Relaxed surfaces of InZn2Bi3Cs3 (Pmmn)

Miller indices refer to the conventional cell with roughly a = 15.2 Å, b = 5.1 Å, c = 8.6 Å. A slab's termination, or an adsorbate's site, needn't be the most stable one. Unless it was free, the lattice is the bulk crystal's, which may come from another functional.

A (001) slab (12 Bi, 12 Cs, 4 In and 8 Zn atoms), relaxed in r2SCAN+rVV10:
36
Lattice="5.1032 0 0 0 15.2475 0 0 0 30.7446" pbc="T T F"
Cs 2.552 0 8.178
Cs 2.552 5.046 8.268
Cs 2.552 10.201 8.268
Bi 0 7.624 9.543
Bi 0 2.619 9.577
Bi 0 12.628 9.577
In 0 0 11.054
Zn 2.552 2.523 11.06
Zn 0 5.088 11.109
In 2.552 7.624 11.136
Zn 0 10.16 11.109
Zn 2.552 12.724 11.06
Bi 2.552 0 12.641
Bi 2.552 4.99 12.594
Bi 2.552 10.258 12.594
Cs 0 2.573 13.943
Cs 0 12.675 13.943
Cs 0 7.624 13.993
Cs 2.552 0 16.751
Cs 2.552 5.051 16.802
Cs 2.552 10.196 16.802
Bi 0 7.624 18.104
Bi 0 2.634 18.151
Bi 0 12.614 18.151
In 0 0 19.609
Zn 2.552 2.536 19.635
Zn 2.552 12.711 19.635
Zn 0 5.101 19.685
In 2.552 7.624 19.691
Zn 0 10.147 19.685
Bi 2.552 0 21.202
Bi 2.552 5.005 21.168
Bi 2.552 10.243 21.168
Cs 0 2.578 22.476
Cs 0 12.67 22.476
Cs 0 7.624 22.566

A (311) slab (24 Bi, 24 Cs, 8 In and 16 Zn atoms), relaxed in r2SCAN+rVV10:
72
Lattice="9.9622 0 0 -2.1196 20.1337 0 0 0 28.604" pbc="T T F"
Cs 7.571 18.355 8.163
Cs 4.719 11.634 8.264
Bi 0.076 1.922 8.409
Cs 2.359 4.998 8.373
Bi 2.327 8.731 8.495
Bi 5.268 15.462 8.486
In 2.461 14.643 8.926
In 8.604 4.375 9.12
Cs 3.782 0.455 9.495
Zn 7.742 1.361 9.654
Cs -1.154 13.934 9.728
Cs 6.243 7.3 9.801
Zn 3.856 17.306 9.793
Zn 1.27 10.705 9.909
Zn 0.257 7.999 9.993
Bi 5.986 3.497 10.345
Bi 1.179 16.973 10.492
Bi 8.514 10.183 10.59
Bi 5.243 19.215 11.298
Bi 2.624 12.525 11.545
Bi 0.017 5.824 11.664
Cs 0.008 2.053 12.267
Cs 5.165 15.241 12.293
Cs 2.726 8.615 12.442
Zn 1.299 14.939 12.539
In 6.001 1.467 12.563
Zn 7.4 4.833 12.589
Zn 2.453 18.257 12.63
Zn 8.736 8.189 12.745
In 0.063 11.586 12.763
Cs 3.623 4.41 13.14
Cs -1.285 17.764 13.101
Cs 6.128 11.117 13.319
Bi 3.337 0.574 13.613
Bi 6.137 7.2 13.739
Bi -1.263 14.041 13.819
Bi 2.57 16.258 14.785
Bi 7.251 2.965 14.865
Bi 0.089 9.591 14.991
Cs 5.141 19.182 15.285
Cs -0.197 5.755 15.464
Cs 2.592 12.534 15.503
In 1.244 18.713 15.841
Zn 4.653 1.976 15.859
Zn 5.989 5.332 16.015
In 7.388 8.698 16.041
Zn -1.146 12.042 15.974
Zn 0.008 15.36 16.065
Cs 0.7 1.55 16.162
Cs 3.419 8.112 16.337
Cs 6.104 15.058 16.311
Bi 3.41 4.341 16.94
Bi -1.317 17.774 17.059
Bi 6.026 11.084 17.306
Bi 2.756 20.116 18.014
Bi 0.128 13.325 18.112
Bi 7.403 6.668 18.259
Zn 3.17 2.166 18.611
Zn 0.037 19.594 18.695
Cs 7.146 2.866 18.803
Zn 7.413 12.993 18.811
Cs 2.461 16.365 18.876
Zn 5.647 8.804 18.95
Cs -0.355 9.71 19.109
In 4.784 5.79 19.484
In -1.154 15.656 19.678
Bi 1.1 1.435 20.109
Bi 6.002 14.837 20.118
Cs 1.067 5.167 20.231
Bi 3.35 8.243 20.195
Cs 6.55 18.665 20.34
Cs 3.698 11.944 20.441

A (100) slab (6 Bi, 6 Cs, 2 In and 4 Zn atoms), relaxed in r2SCAN+rVV10:
18
Lattice="5.1032 0 0 0 8.5558 0 0 0 29.2696" pbc="T T F"
Cs 0 2.539 7.939
Bi 0 6.968 8.162
Zn 2.552 8.089 8.686
Bi 2.552 1.489 10.812
In 0 8.431 10.769
Cs 2.552 5.436 10.987
Cs 0 2.785 13.347
Bi 0 7.044 13.445
Zn 2.552 8.472 13.372
Bi 2.552 1.512 15.824
Zn 0 0.084 15.898
Cs 2.552 5.771 15.922
Cs 0 3.12 18.282
In 2.552 0.125 18.5
Bi 0 7.067 18.458
Zn 0 0.467 20.584
Bi 2.552 1.588 21.108
Cs 2.552 6.017 21.33

A (110) slab (18 Bi, 18 Cs, 6 In and 12 Zn atoms), relaxed in r2SCAN+rVV10 with the first 18 atoms held:
54
Lattice="8.5558 0 0 0 16.0788 0 0 0 30.0951" pbc="T T F"
Zn 0.02 8.009 13.029
Zn 8.536 16.049 13.029
Bi 1.511 2.303 13.81
Cs 5.712 2.364 13.831
Bi 7.045 10.343 13.81
Cs 2.844 10.404 13.831
In 0.05 4.8 14.646
In 8.505 12.839 14.646
Cs 5.712 7.236 15.461
Bi 1.511 7.297 15.482
Cs 2.844 15.275 15.461
Bi 7.045 15.336 15.482
Zn 0.02 1.591 16.263
Zn 8.536 9.63 16.263
Cs 2.904 3.99 17.066
Bi 7.016 3.99 17.066
Bi 1.54 12.03 17.066
Cs 5.651 12.03 17.066
Cs 5.612 4.028 8.678
Cs 2.943 12.068 8.678
Bi 1.606 4.008 9.127
Bi 6.95 12.048 9.127
In 8.34 6.505 9.399
In 0.216 14.545 9.399
Zn 8.473 2.094 9.527
Zn 0.083 10.134 9.527
Cs 2.97 0.706 10.617
Cs 5.586 8.745 10.617
Bi 6.833 0.505 10.689
Bi 1.723 8.545 10.689
Zn 0.285 3.639 11.632
Zn 8.27 11.678 11.632
Bi 7.022 5.629 12.24
Bi 1.534 13.669 12.24
Cs 3.08 5.599 12.383
Cs 5.475 13.639 12.383
Zn 0.133 6.414 17.915
Zn 8.423 14.454 17.915
Cs 5.419 0.797 18.471
Cs 3.137 8.837 18.471
Bi 1.511 0.708 18.622
Bi 7.045 8.747 18.622
In 8.503 3.132 19.56
In 0.053 11.172 19.56
Bi 1.613 5.563 20.196
Bi 6.943 13.602 20.196
Zn 0.428 7.974 20.55
Zn 8.128 16.014 20.55
Cs 5.902 5.573 20.664
Cs 2.654 13.613 20.664
Bi 7.013 1.99 21.814
Bi 1.542 10.03 21.814
Cs 2.489 2.376 22.259
Cs 6.066 10.415 22.259

A (010) slab (18 Bi, 18 Cs, 6 In and 12 Zn atoms), relaxed in r2SCAN+rVV10:
54
Lattice="8.5558 0 0 0 15.2475 0 0 0 29.1381" pbc="T T F"
In 8.451 0 7.824
Cs 2.572 2.616 7.92
Cs 2.561 7.624 7.915
Cs 2.572 12.632 7.92
Bi 6.912 7.624 8.209
Bi 6.827 2.715 8.317
Bi 6.827 12.533 8.317
Zn 8.062 5.103 8.688
Zn 8.062 10.145 8.688
Bi 1.41 0 10.66
Cs 5.529 0 10.719
Zn 8.305 2.507 10.655
Zn 8.305 12.74 10.655
Bi 1.428 5.035 10.751
In 8.442 7.624 10.767
Bi 1.428 10.213 10.751
Cs 5.398 5.114 10.999
Cs 5.398 10.134 10.999
In 8.483 0 13.219
Cs 2.813 2.54 13.198
Cs 2.813 12.707 13.198
Bi 7.018 2.616 13.325
Zn 8.531 5.059 13.332
Cs 2.837 7.624 13.283
Zn 8.531 10.189 13.332
Bi 7.018 12.631 13.325
Bi 6.991 7.624 13.376
Bi 1.564 0 15.762
Zn 0.025 2.565 15.806
Bi 1.538 5.007 15.813
Bi 1.538 10.24 15.813
Zn 0.025 12.683 15.806
Cs 5.718 0 15.855
Cs 5.743 5.084 15.94
In 0.073 7.624 15.919
Cs 5.743 10.164 15.94
Cs 3.158 2.51 18.139
Cs 3.158 12.737 18.139
In 0.114 0 18.371
Bi 7.128 2.589 18.387
Cs 3.027 7.624 18.419
Bi 7.128 12.658 18.387
Zn 0.25 5.117 18.483
Bi 7.145 7.624 18.479
Zn 0.25 10.131 18.483
Zn 0.494 2.521 20.45
Zn 0.494 12.727 20.45
Bi 1.729 4.909 20.821
Bi 1.729 10.339 20.821
Bi 1.644 0 20.929
Cs 5.995 0 21.223
Cs 5.984 5.008 21.218
Cs 5.984 10.24 21.218
In 0.105 7.624 21.314

A (310) slab (18 Bi, 18 Cs, 6 In and 12 Zn atoms), relaxed in r2SCAN+rVV10 with the first 24 atoms held:
54
Lattice="8.5558 0 0 0 21.6072 0 0 0 27.1993" pbc="T T F"
Zn 0.02 3.594 11.807
In 0.05 7.188 11.799
Zn 0.02 10.781 11.791
Zn 8.536 14.398 11.807
In 8.505 17.991 11.799
Zn 8.536 21.585 11.791
Bi 1.511 1.714 13.535
Bi 7.045 12.518 13.535
Cs 5.712 1.759 13.58
Cs 2.904 5.38 13.6
Bi 7.016 5.38 13.6
Cs 5.712 9 13.619
Cs 2.844 12.563 13.58
Bi 1.54 16.183 13.6
Cs 5.651 16.183 13.6
Cs 2.844 19.804 13.619
Bi 1.511 9.046 13.665
Bi 7.045 19.849 13.665
In 0.05 3.572 15.4
Zn 0.02 7.165 15.392
Zn 8.536 10.782 15.408
In 8.505 14.375 15.4
Zn 8.536 17.969 15.392
Zn 0.02 21.586 15.408
In 0.398 0.503 8.136
In 8.158 11.306 8.136
Zn 0.384 3.183 9.042
Zn 8.172 13.987 9.042
Cs 5.971 5.491 9.526
Cs 2.623 8.928 9.542
Cs 2.585 16.295 9.526
Cs 5.933 19.731 9.542
Bi 1.642 5.274 10.025
Bi 6.914 16.078 10.025
Bi 7.055 9.108 10.098
Bi 1.501 19.912 10.098
Cs 3.274 1.708 10.221
Bi 6.969 1.769 10.197
Cs 5.282 12.512 10.221
Bi 1.587 12.572 10.197
Bi 7.148 1.686 17.059
Bi 1.721 5.45 17.121
Bi 6.977 8.905 17.08
Bi 1.407 12.49 17.059
Bi 6.835 16.253 17.121
Bi 1.579 19.709 17.08
Cs 2.891 9.163 17.333
Cs 5.665 19.966 17.333
Cs 5.715 5.15 17.444
Cs 2.841 15.954 17.444
Cs 2.464 1.711 17.792
Cs 6.092 12.514 17.792
Zn 0.031 7.168 18.045
Zn 8.525 17.971 18.045

A (311) slab (24 Bi, 24 Cs, 8 In and 16 Zn atoms), relaxed in r2SCAN+rVV10:
72
Lattice="9.9622 0 0 -2.1196 20.1337 0 0 0 29.6957" pbc="T T F"
Cs 6.722 3.301 8.426
Cs 1.721 16.646 8.424
In 5.569 17.733 8.401
Cs 8.806 9.867 8.626
Zn 8.322 0.104 9.264
Zn 2.178 10.71 9.297
Bi 1.037 13 9.336
Bi 3.521 19.829 9.448
Bi 8.621 6.361 9.457
Cs 2.213 4.861 10.204
Bi 5.21 15.456 10.435
Bi -0.069 1.775 10.518
Bi 2.522 8.608 10.687
Cs 5.156 11.656 10.86
Cs 7.881 18.079 11.422
In 8.632 4.344 11.532
Zn -0.12 7.674 11.524
In 2.624 14.428 11.454
Zn 3.915 17.81 11.455
Zn 7.209 0.982 11.607
Zn 1.155 11.012 11.727
Cs 3.394 0.561 12.137
Cs 6.019 7.275 12.08
Cs -1.287 13.992 12.083
Bi 5.942 3.438 12.55
Bi 8.567 10.078 12.616
Bi 1.376 16.88 12.613
Bi 0.024 5.807 13.794
Bi 2.643 12.475 13.769
Bi 5.166 19.119 13.768
Cs -0.096 1.949 14.332
Cs 5.01 15.431 14.297
Cs 2.496 8.614 14.414
In 6.071 1.496 14.84
Zn 7.378 4.903 14.837
Zn 1.281 14.92 14.797
Zn 8.625 8.125 14.859
In -0.03 11.531 14.856
Zn 2.64 18.241 14.899
Cs 3.545 4.413 15.282
Cs 6.137 11.078 15.363
Cs -1.089 17.73 15.398
Bi 3.398 0.553 15.927
Bi 6.017 7.221 15.902
Bi -1.245 14.042 15.928
Bi 7.436 2.95 17.079
Bi 0.099 9.589 17.145
Bi 2.546 16.281 17.082
Cs 0.022 5.753 17.616
Cs 2.647 12.466 17.559
Cs 5.208 19.169 17.613
Zn 4.886 2.015 17.969
Zn -1.168 12.045 18.089
Zn 6.161 5.353 18.172
In 7.371 8.683 18.164
Zn 0.006 15.351 18.241
In 1.297 18.733 18.242
Cs 6.003 15.082 18.274
Cs 0.885 1.371 18.836
Bi 3.519 4.42 19.009
Bi 6.109 11.252 19.178
Bi -1.289 17.705 19.261
Cs 3.828 8.166 19.492
Bi 7.382 6.667 20.239
Bi 0.4 13.332 20.248
Bi 5.004 0.027 20.359
Zn 3.863 2.318 20.399
Zn 7.681 12.923 20.432
Cs 7.197 3.161 21.07
Cs -0.681 9.727 21.27
In 8.314 15.428 21.295
Cs 2.2 16.515 21.271

A (210) slab (18 Bi, 18 Cs, 6 In and 12 Zn atoms), relaxed in r2SCAN+rVV10 with the first 21 atoms held:
54
Lattice="8.5558 0 0 0 18.3482 0 0 0 30.5284" pbc="T T F"
Cs 2.904 3.497 13.144
Bi 7.016 3.497 13.144
In 8.505 12.671 13.144
Bi 1.511 18.238 13.8
Cs 5.712 18.291 13.835
Zn 8.536 9.149 13.857
Zn 0.02 5.599 14.551
Cs 2.844 14.805 14.573
Bi 7.045 14.859 14.608
In 0.05 2.077 15.264
Bi 1.54 11.251 15.264
Cs 5.651 11.251 15.264
Bi 7.045 7.644 15.92
Cs 2.844 7.698 15.956
Zn 0.02 16.904 15.977
Cs 5.712 4.212 16.693
Bi 1.511 4.265 16.729
Zn 8.536 13.354 16.672
Cs 2.904 0.658 17.385
Bi 7.016 0.658 17.385
In 8.505 9.832 17.385
In 0.307 15.7 8.693
Cs 5.618 3.128 9.298
Zn 8.468 0.985 9.436
Bi 1.469 3.021 9.636
Cs 3.027 17.727 10.314
Bi 6.924 17.507 10.375
Cs 5.8 13.889 10.757
In 8.301 5.298 10.854
Zn 8.271 8.109 11.143
Bi 1.495 14.186 11.06
Cs 2.608 10.517 11.289
Bi 6.992 10.379 11.724
Zn 0.162 1.611 11.96
Zn 0.021 16.152 12.432
Bi 1.647 6.968 12.633
Cs 5.408 6.952 12.644
Cs 5.414 15.553 17.875
Bi 1.524 15.47 18.026
Zn 0.028 6.365 18.126
Zn 8.503 2.804 18.58
Bi 6.936 12.032 18.653
Cs 2.687 11.891 19.091
Bi 1.452 8.33 19.396
In 8.453 17.509 19.577
Zn 8.149 14.214 19.667
Cs 6.072 8.541 20.041
Bi 7.005 4.83 20.104
Cs 2.879 5.045 20.342
Bi 1.697 1.234 20.888
Zn 0.042 3.156 21.183
Cs 5.698 1.132 21.297
Bi 6.988 15.81 21.456
Cs 2.426 15.932 22.012

A (210) slab (30 Bi, 30 Cs, 10 In and 20 Zn atoms), relaxed in r2SCAN+rVV10 with the first 21 atoms held:
90
Lattice="8.5558 0 0 0 18.3482 0 0 0 39.01" pbc="T T F"
Cs 2.904 0.658 17.385
Bi 7.016 0.658 17.385
In 8.505 9.832 17.385
Bi 1.511 15.399 18.04
Zn 8.536 6.31 18.098
Cs 5.712 15.452 18.076
Zn 0.02 2.76 18.792
Cs 2.844 11.966 18.813
Bi 7.045 12.02 18.849
Bi 1.54 8.413 19.505
Cs 5.651 8.413 19.505
In 0.05 17.587 19.505
Bi 7.045 4.805 20.161
Cs 2.844 4.859 20.197
Zn 0.02 14.065 20.218
Cs 5.712 1.373 20.934
Zn 8.536 10.515 20.912
Bi 1.511 1.426 20.97
In 8.505 6.993 21.625
Cs 2.904 16.167 21.625
Bi 7.016 16.167 21.625
In 0.43 15.709 8.582
Cs 5.733 3.207 9.317
Zn 8.555 1.052 9.604
Bi 1.584 3.095 9.723
Bi 7.012 17.463 10.274
Cs 3.113 17.789 10.305
Cs 5.885 13.878 10.63
In 8.443 5.34 10.922
Bi 1.621 14.261 11.003
Zn 8.329 8.063 11.128
Cs 2.64 10.515 11.221
Bi 7.068 10.355 11.66
Zn 0.298 1.811 12.073
Zn 0.102 16.216 12.326
Cs 5.457 7.017 12.64
Bi 1.724 7.02 12.768
In 0.027 12.68 13.003
Bi 7.045 3.63 13.167
Cs 3.072 3.563 13.301
Bi 1.543 18.298 13.802
Cs 5.793 18.332 13.786
Zn 8.551 9.106 13.861
Bi 7.074 14.871 14.505
Zn 0.075 5.637 14.602
Cs 2.904 14.826 14.563
Bi 1.533 11.234 15.207
Cs 5.676 11.268 15.189
In 0.024 2.122 15.287
Zn 0 16.871 15.947
Bi 7.045 7.64 15.97
Cs 2.942 7.77 16.123
Zn 8.518 13.353 16.572
Cs 5.701 4.209 16.728
Bi 1.527 4.266 16.757
Bi 1.508 12.552 22.276
Cs 5.687 12.629 22.309
Zn 8.52 3.478 22.417
Cs 2.826 9.101 23.037
Bi 7.012 9.198 23.019
Zn 0.028 0.003 23.086
Cs 5.58 5.518 23.674
In 0.039 14.728 23.736
Bi 1.512 5.607 23.801
Cs 2.946 2.074 24.422
Zn 8.531 11.213 24.443
Bi 7.034 1.984 24.472
Zn 8.346 7.696 25.144
Bi 1.552 16.95 25.122
Cs 5.541 16.924 25.051
Cs 2.864 13.333 25.936
Bi 7.002 13.27 25.911
In 0.002 4.116 25.96
Cs 5.372 9.866 26.327
Bi 1.463 9.759 26.476
Zn 0.088 0.625 26.656
Zn 8.325 15.6 26.764
Bi 6.859 6.28 27.114
Cs 2.679 6.207 27.597
Bi 1.545 2.591 27.911
Zn 8.084 8.479 28.081
In 8.497 11.799 28.13
Bi 7.029 17.405 28.523
Cs 6.166 2.792 28.609
Cs 2.913 17.617 28.843
Zn 0.133 15.605 29.348
Bi 1.76 13.682 29.647
Bi 6.939 10.043 29.896
Cs 5.741 13.721 29.963
Cs 2.396 10.055 30.511

A (110) slab (18 Bi, 18 Cs, 6 In and 12 Zn atoms), relaxed in r2SCAN+rVV10:
54
Lattice="8.5558 0 0 0 16.0788 0 0 0 30.8981" pbc="T T F"
Cs 2.29 7.112 7.832
Bi 6.821 7.64 8.355
Cs 5.747 3.943 9.406
Cs 2.549 12.091 9.467
Zn 7.99 9.718 9.59
Bi 1.329 3.78 9.841
Bi 6.844 12.19 9.88
Zn 0.014 1.452 10.009
In 8.462 14.75 10.356
In 8.332 6.423 10.541
Bi 1.392 8.837 11.416
Cs 2.984 0.706 11.506
Cs 5.329 8.832 11.731
Bi 6.664 0.863 11.813
Zn 8.252 11.325 12.158
Zn 8.438 3.123 12.327
Cs 2.798 5.541 12.931
Bi 1.403 13.624 12.898
Bi 6.908 5.528 13.04
Cs 5.536 13.603 13.14
Zn 8.501 8.011 13.814
Zn 8.44 16.036 13.836
Bi 1.476 2.28 14.613
Cs 2.775 10.441 14.563
Bi 7.045 10.351 14.696
Cs 5.565 2.475 14.895
In 8.527 12.862 15.437
In 0.029 4.778 15.461
Cs 2.991 15.165 16.003
Bi 1.511 7.289 16.202
Cs 5.78 7.198 16.335
Bi 7.079 15.36 16.285
Zn 0.116 1.603 17.062
Zn 0.054 9.629 17.084
Cs 3.02 4.037 17.758
Bi 1.648 12.112 17.858
Bi 7.153 4.016 18
Cs 5.758 12.099 17.967
Zn 0.118 14.516 18.571
Zn 0.304 6.314 18.74
Bi 1.891 0.697 19.085
Cs 3.226 8.808 19.167
Cs 5.571 0.855 19.392
Bi 7.164 8.803 19.483
In 0.224 11.217 20.357
In 0.094 2.89 20.542
Zn 8.542 0.109 20.889
Bi 1.712 5.449 21.018
Bi 7.227 13.859 21.057
Zn 0.566 7.922 21.308
Cs 6.007 5.549 21.431
Cs 2.809 13.697 21.492
Bi 1.734 10 22.544
Cs 6.266 10.528 23.066

A (310) slab (18 Bi, 18 Cs, 6 In and 12 Zn atoms), relaxed in r2SCAN+rVV10 with the first 24 atoms held:
54
Lattice="8.5558 0 0 0 21.6072 0 0 0 27.1993" pbc="T T F"
Zn 0.02 3.549 11.791
Zn 8.536 7.166 11.807
In 8.505 10.76 11.799
Zn 8.536 14.353 11.791
Zn 0.02 17.97 11.807
In 0.05 21.563 11.799
Bi 7.045 5.286 13.535
Bi 1.511 16.089 13.535
Cs 5.712 1.769 13.619
Cs 2.844 5.331 13.58
Bi 1.54 8.952 13.6
Cs 5.651 8.952 13.6
Cs 2.844 12.572 13.619
Cs 5.712 16.135 13.58
Cs 2.904 19.755 13.6
Bi 7.016 19.755 13.6
Bi 1.511 1.814 13.665
Bi 7.045 12.618 13.665
Zn 8.536 3.55 15.408
In 8.505 7.144 15.4
Zn 8.536 10.737 15.392
Zn 0.02 14.354 15.408
In 0.05 17.947 15.4
Zn 0.02 21.541 15.392
In 8.194 4.111 8.131
Zn 8.166 6.775 9.048
Zn 0.027 17.948 9.156
Cs 2.634 1.766 9.523
Cs 2.597 9.092 9.543
Cs 6.063 12.551 9.462
Cs 5.72 19.963 9.744
Cs 2.901 15.977 9.864
Bi 6.894 8.847 10.037
Bi 7.083 1.877 10.093
Bi 6.974 16.216 10.114
Bi 1.698 19.695 10.068
Cs 5.296 5.272 10.215
Bi 1.591 5.361 10.214
Bi 1.426 12.645 10.152
Bi 6.965 1.739 16.985
Cs 3.26 1.828 16.985
Bi 7.129 16.062 17.047
Bi 1.473 5.223 17.106
Bi 6.858 9.012 17.131
Bi 1.582 12.491 17.085
Bi 1.662 19.861 17.162
Cs 5.655 12.73 17.335
Cs 2.836 8.744 17.455
Cs 5.922 5.334 17.676
Cs 2.493 16.156 17.738
Cs 5.959 19.615 17.656
Zn 8.529 10.759 18.043
Zn 0.389 0.325 18.152
In 0.362 2.989 19.068

A (120) slab (30 Bi, 30 Cs, 10 In and 20 Zn atoms), relaxed in r2SCAN+rVV10 with the first 33 atoms held:
90
Lattice="8.5558 0 0 0 30.919 0 0 0 29.8038" pbc="T T F"
Zn 0.02 4.181 12.806
Bi 1.511 19.54 12.789
Cs 5.712 19.603 12.799
Cs 2.904 6.677 13.223
Bi 7.016 6.677 13.223
In 0.05 22.136 13.223
Zn 0.02 9.172 13.641
Cs 5.712 24.67 13.647
Bi 1.511 24.733 13.658
Bi 7.045 11.599 14.047
Cs 2.844 11.663 14.058
Zn 8.536 27.16 14.064
In 8.505 14.196 14.482
Bi 1.54 29.656 14.482
Cs 5.651 29.656 14.482
Zn 8.536 1.232 14.899
Cs 2.844 16.729 14.905
Bi 7.045 16.793 14.916
Bi 1.511 3.659 15.305
Cs 5.712 3.722 15.316
Zn 0.02 19.22 15.322
In 0.05 6.256 15.74
Cs 2.904 21.715 15.74
Bi 7.016 21.715 15.74
Cs 5.712 8.789 16.164
Bi 1.511 8.853 16.174
Zn 0.02 24.211 16.157
Zn 8.536 11.279 16.581
Bi 7.045 26.638 16.564
Cs 2.844 26.701 16.574
Bi 1.54 13.775 16.998
Cs 5.651 13.775 16.998
In 8.505 29.234 16.998
Cs 2.446 7.425 7.835
Bi 6.986 7.932 8.239
Cs 2.654 12.456 8.745
Bi 6.821 12.593 9.138
Cs 6.089 30.371 9.085
Zn 8.038 10.17 9.228
In 8.486 15.072 9.384
Bi 1.553 30.867 9.485
Cs 2.719 17.615 9.597
Cs 5.882 4.548 9.918
Bi 7.04 17.717 9.852
Zn 0.408 2.172 10.412
Bi 1.575 4.615 10.414
Cs 2.806 22.595 10.505
In 8.494 7.133 10.617
Zn 8.312 20.025 10.646
Bi 7.218 22.603 10.555
Bi 1.479 9.669 11.184
Cs 2.722 27.566 11.205
Cs 5.367 9.577 11.376
Zn 8.344 12.148 11.466
Zn 8.355 24.999 11.466
Bi 7.06 27.469 11.609
In 0.05 30.081 11.869
Bi 1.521 14.585 11.95
Cs 5.54 14.702 12.054
Zn 8.448 17.08 12.256
Bi 7.02 1.694 12.422
Cs 3.122 1.704 12.576
Cs 3.059 0.77 17.255
Zn 8.396 15.985 17.318
Bi 6.997 0.874 17.408
Bi 1.7 18.946 17.707
Cs 5.557 18.9 17.786
Zn 0.215 3.277 17.886
Cs 3.116 5.578 18.183
Bi 7.029 5.695 18.246
Zn 0.342 7.705 18.503
Bi 1.463 23.904 18.577
In 8.343 21.275 18.674
Zn 0.245 26.337 18.747
Cs 5.702 23.81 18.914
Bi 6.928 11.097 19.046
Cs 2.987 10.926 19.117
Zn 0.006 17.814 19.255
Zn 0.316 0.437 19.474
Bi 1.406 28.786 19.578
Bi 6.95 15.907 19.842
Cs 5.811 28.727 19.761
In 0.253 13.401 19.943
Bi 1.613 2.688 20.238
Zn 8.536 9.552 20.307
Cs 2.939 15.975 20.251
Cs 5.817 2.659 20.633
Bi 1.679 7.742 21.027
In 8.457 5.16 21.093
Cs 5.705 7.801 21.473

A (312) slab (24 Bi, 24 Cs, 8 In and 16 Zn atoms), relaxed in r2SCAN+rVV10 with the first 36 atoms held:
72
Lattice="13.3182 0 0 -1.5855 18.1443 0 0 0 25.6308" pbc="T T F"
Cs 5.586 11.354 10.945
Cs 1.714 5.304 10.999
Bi 2.926 17.268 10.984
Cs 9.536 17.354 10.969
Bi 8.423 5.326 11.083
Bi -0.966 11.285 11.052
Zn 5.509 4.97 11.445
Zn 7.439 8.029 11.431
In 9.375 11.057 11.405
Zn 11.35 14.059 11.419
In 3.573 1.943 11.47
Zn 0.013 17.085 11.457
Bi 0.596 1.715 11.824
Bi 4.526 7.674 11.793
Cs 7.362 1.646 11.931
Cs 11.234 7.696 11.877
Cs 1.827 13.79 11.907
Bi 8.437 13.876 11.892
Cs 1.675 9.577 13.7
Bi -0.985 15.491 13.739
Cs 5.625 15.577 13.724
Bi 4.512 3.549 13.838
Cs 11.121 3.527 13.754
Bi 8.441 9.508 13.807
In 12.981 0.166 14.225
Zn 1.598 3.193 14.2
Zn 3.528 6.252 14.186
In 5.464 9.28 14.16
Zn 7.439 12.282 14.174
Zn 9.42 15.308 14.212
Bi 0.615 5.897 14.548
Cs 7.323 5.919 14.632
Bi 4.526 12.099 14.647
Bi 8.418 18.082 14.579
Cs 11.234 12.013 14.662
Cs 1.866 18.013 14.686
Cs 2.016 0.779 8.064
Bi 11.986 7.217 8.088
Cs 9.627 13.096 8.078
Cs 5.729 7.002 8.155
Bi 8.347 0.917 8.268
In 0.004 12.956 8.296
Bi 2.956 13.192 8.269
In 7.416 3.682 8.497
Cs 1.6 9.55 8.609
Cs 11.188 3.571 8.763
Cs 5.697 15.579 8.833
Zn 1.741 15.447 9.041
Zn 5.769 0.976 9.058
Bi 4.475 3.504 9.096
Zn 9.523 7.008 9.11
Bi 8.306 9.565 9.078
Zn 11.157 9.57 9.071
Bi -1.021 15.689 9.222
Bi 8.473 13.678 16.409
Zn 12.833 4.215 16.521
Bi 4.563 7.719 16.535
Bi 0.731 1.658 16.553
Zn 11.199 1.653 16.56
Zn 3.268 10.247 16.573
Zn 5.711 13.92 16.59
Cs 1.755 13.788 16.798
Cs 11.168 7.652 16.868
Cs 7.437 1.673 17.022
In 1.622 7.541 17.134
In 7.448 16.412 17.334
Bi 0.691 10.306 17.362
Bi 4.496 16.175 17.362
Bi 10.37 4.006 17.543
Cs 3.308 4.221 17.476
Cs 7.021 10.444 17.567
Cs 11.143 16.271 17.553

A (410) slab (24 Bi, 24 Cs, 8 In and 16 Zn atoms), relaxed in r2SCAN+rVV10 with the first 33 atoms held:
72
Lattice="8.5558 0 0 0 25.4789 0 0 0 30.6496" pbc="T T F"
Zn 8.536 12.683 12.771
Cs 5.712 25.445 12.802
Bi 1.511 0.005 12.853
Bi 7.045 3.46 13.215
Cs 2.844 3.499 13.267
Zn 0.02 16.261 13.298
Bi 1.54 7.08 13.798
Cs 5.651 7.08 13.798
In 0.05 19.82 13.798
Cs 2.844 10.662 14.329
Zn 0.02 23.378 14.298
Bi 7.045 10.7 14.38
Bi 1.511 14.156 14.742
Zn 8.536 1.478 14.825
Cs 5.712 14.194 14.794
In 8.505 5.036 15.325
Cs 2.904 17.776 15.325
Bi 7.016 17.776 15.325
Zn 8.536 8.594 15.825
Bi 1.511 21.395 15.907
Cs 5.712 21.357 15.856
Cs 2.844 24.889 16.321
Bi 7.045 24.851 16.269
Zn 0.02 12.173 16.352
Bi 1.54 2.992 16.852
Cs 5.651 2.992 16.852
In 0.05 15.731 16.852
Cs 2.844 6.573 17.383
Bi 7.045 6.612 17.434
Zn 0.02 19.29 17.352
Bi 1.511 10.067 17.796
Cs 5.712 10.106 17.848
Zn 8.536 22.868 17.879
In 0.264 13.742 9.167
Cs 5.73 3.363 9.339
Bi 1.504 3.285 9.42
Zn 0.115 5.423 9.604
Cs 2.775 7.69 9.936
Bi 7.028 7.376 10.197
Cs 5.983 11.154 10.176
Zn 0.435 16.201 10.492
In 8.345 24.325 10.597
Bi 1.531 11.297 10.812
Cs 6.014 18.452 11.26
Cs 3.269 14.598 11.432
Zn 0.258 2.092 11.498
Bi 6.961 14.659 11.475
Bi 1.612 18.203 11.744
Cs 2.745 21.867 12.001
Zn 8.413 5.634 12.123
In 0 9.191 12.208
Bi 7.113 21.99 12.353
Bi 7.025 13.65 18.265
In 0.002 0.884 18.401
Cs 2.859 13.636 18.503
Zn 0.018 4.598 18.708
Bi 1.697 17.29 18.855
Cs 5.702 17.09 19.147
Bi 6.985 20.797 19.285
Zn 8.49 8.157 19.494
Cs 2.911 20.969 19.534
In 8.445 11.576 19.814
Bi 1.434 24.272 19.792
Zn 0.046 18.936 19.962
Bi 6.866 2.535 20.327
Cs 2.856 2.224 20.629
Cs 6.165 24.241 20.621
Bi 1.59 6.088 20.785
Cs 5.7 6.208 21.134
Zn 0.004 4.173 21.325
Bi 7.12 9.651 21.416
Cs 2.576 9.604 21.855
